Relaxed crystal structures

K2AgMnCl6 (I4/m), relaxed in r2SCAN+U:
{"group": "I4/m", "cell": {"a": 6.959, "c": 10.378}, "sites": [["K", "4d", 0, 0.5, 0.25], ["Mn", "2a", 0, 0, 0], ["Ag", "2b", 0, 0, 0.5], ["Cl", "4e", 0, 0, 0.235], ["Cl", "8h", 0.2963, 0.1933, 0]]}

KMnAuCl6 (I-4), relaxed in r2SCAN+U:
{"group": "I-4", "cell": {"a": 6.78, "c": 11.201}, "sites": [["K", "2c", 0, 0.5, 0.25], ["Mn", "2a", 0, 0, 0], ["Au", "2b", 0, 0, 0.5], ["Cl", "4e", 0, 0, 0.2065], ["Cl", "8g", 0.3399, 0.1975, 0.0035]]}

KAgMnCl6 (I-4), relaxed in r2SCAN+U:
{"group": "I-4", "cell": {"a": 6.723, "c": 10.477}, "sites": [["K", "2c", 0, 0.5, 0.25], ["Mn", "2a", 0, 0, 0], ["Ag", "2b", 0, 0, 0.5], ["Cl", "4e", 0, 0, 0.2196], ["Cl", "8g", 0.309, 0.1867, 0.0055]]}

PbMnCl6 (R-3), relaxed in r2SCAN+U:
{"group": "R-3", "cell": {"a": 6.327, "c": 17.651}, "sites": [["Mn", "3a", 0, 0, 0], ["Pb", "3b", 0, 0, 0.5], ["Cl", "18f", 0.3156, 0.2762, 0.0746]]}

K2MnPdCl6 (I4/m), relaxed in r2SCAN+U:
{"group": "I4/m", "cell": {"a": 6.71, "c": 11.282}, "sites": [["K", "4d", 0, 0.5, 0.25], ["Mn", "2a", 0, 0, 0], ["Pd", "2b", 0, 0, 0.5], ["Cl", "4e", 0, 0, 0.2144], ["Cl", "8h", 0.3328, 0.1961, 0]]}

MnAuCl5 (I4), relaxed in r2SCAN+U:
{"group": "I4", "cell": {"a": 6.34, "c": 12.857}, "sites": [["Mn", "2a", 0, 0, 0.056], ["Au", "2a", 0, 0, 0.4798], ["Cl", "2a", 0, 0, 0.2298], ["Cl", "8c", 0.318, 0.1824, -0.0264]]}

KTlMnCl6 (I-4), relaxed in r2SCAN+U:
{"group": "I-4", "cell": {"a": 6.98, "c": 10.364}, "sites": [["K", "2c", 0, 0.5, 0.25], ["Mn", "2a", 0, 0, 0], ["Tl", "2b", 0, 0, 0.5], ["Cl", "4e", 0, 0, 0.2464], ["Cl", "8g", 0.3127, 0.1761, 0.0048]]}

K2HgMnCl6 (I4/m), relaxed in r2SCAN+U:
{"group": "I4/m", "cell": {"a": 7.065, "c": 10.578}, "sites": [["K", "4d", 0, 0.5, 0.25], ["Mn", "2a", 0, 0, 0], ["Hg", "2b", 0, 0, 0.5], ["Cl", "4e", 0, 0, 0.2401], ["Cl", "8h", 0.3102, 0.1786, 0]]}

Tl2MnCl6 (I-4), relaxed in r2SCAN+U:
{"group": "I-4", "cell": {"a": 6.999, "c": 10.367}, "sites": [["Tl", "2c", 0, 0.5, 0.25], ["Mn", "2a", 0, 0, 0], ["Tl", "2b", 0, 0, 0.5], ["Cl", "4e", 0, 0, 0.2462], ["Cl", "8g", 0.3095, 0.1793, 0.0096]]}
